Crystal record: CdTl4P4Se (R3m)

This crystal was built from CdIn4P4Se (R3m; itself a constructed crystal) by replacing In by Tl.

We optimised the atoms and lattice with plane-wave r2SCAN in VASP, keeping the symmetry. For comparison we relaxed it with PBEsol (VASP) and the machine-learned potential PET-MAD-S 1.6.

Computing times, on virtual CPUs of a shared Intel Xeon server
Method | k-points | One run
r2SCAN (VASP) | 7×7×7 | 3.4 min on 4 CPUs
PBEsol (VASP) | 7×7×7 | 3.1 min on 2 CPUs
r2SCAN+rVV10 (VASP) | 7×7×7 | 19 min on 2 CPUs
TASK (VASP) | 7×7×7 | 5.6 min on 2 CPUs
HSE06 (VASP) | 4×4×4 | 15 min on 16 CPUs
PET-MAD-S 1.6 | n/a | under 1 s on 1 CPU
One run is the wall time to compute the 10-atom cell from scratch, at fixed geometry with those k-points, plus any analysis of its bands, orbitals and charges, which differs between methods.

The formation energy's elemental references include orthorhombic P.

Trigonal, R3m (No. 160, hexagonal axes), with a = 4.282 Å, c = 52.689 Å
P 3a (0, 0, 0.0476), 3a (0, 0, 0.2461), 3a (0, 0, 0.4471), 3a (0, 0, 0.8466)
Se 3a (0, 0, 0.6466)
Cd 3a (0, 0, 0.9996)
Tl 3a (0, 0, 0.1959), 3a (0, 0, 0.3969), 3a (0, 0, 0.5949), 3a (0, 0, 0.7964)

Cd has 1 P at 2.53 and 3 Se at 2.68 Å.

Property | r2SCAN | PBEsol | PET-MAD-S 1.6
Formation energy (eV/atom) | −0.014 | 0.072 | −0.028
Volume per atom (Å³) | 27.89 | 27.41 | 27.92
Bulk modulus (GPa) | n/a | n/a | 53

It has no band gap in r2SCAN.

At 0 K, PET-MAD-S 1.6 finds no imaginary vibration in a supercell of 40 atoms.